Relaxed crystal structures

Re3SiAs6 (Fmm2), relaxed in r2SCAN+rVV10:
{"group": "Fmm2", "cell": {"a": 8.694, "b": 12.312, "c": 12.312}, "sites": [["Re", "8d", 0.3389, 0, 0.007], ["Re", "8c", 0, 0.1699, 0.1764], ["Re", "8c", 0, 0.1696, 0.8369], ["Si", "8c", 0, 0.6222, 0.1323], ["As", "8c", 0, 0.3744, 0.884], ["As", "8b", 0.25, 0.25, 0.2542], ["As", "8d", 0.1676, 0, 0.1721], ["As", "8d", 0.1649, 0, 0.8399], ["As", "16e", 0.1663, 0.1661, 0.0074]]}

IrSiAs (Pmn21), relaxed in r2SCAN+rVV10:
{"group": "Pmn2_1", "cell": {"a": 2.893, "b": 5.45, "c": 6.152}, "sites": [["Ir", "2a", 0, 0.7591, 0], ["Si", "2a", 0, 0.9212, 0.3576], ["As", "2a", 0, 0.5911, 0.6188]]}

Os3Si4As3 (Im-3m), relaxed in r2SCAN+rVV10:
{"group": "Im-3m", "cell": {"a": 8.523}, "sites": [["Os", "12e", 0.3399, 0, 0], ["As", "12d", 0.25, 0, 0.5], ["Si", "16f", 0.1647, 0.1647, 0.1647]]}

Re3SiAs6 (R-3m), relaxed in r2SCAN+rVV10:
{"group": "R-3m", "cell": {"a": 12.305, "c": 7.535}, "sites": [["Re", "18h", 0.1138, 0.8862, 0.2247], ["As", "18g", 0.2481, 0, 0.5], ["Si", "6c", 0, 0, 0.3378], ["As", "18h", 0.8911, 0.1089, 0.1137]]}
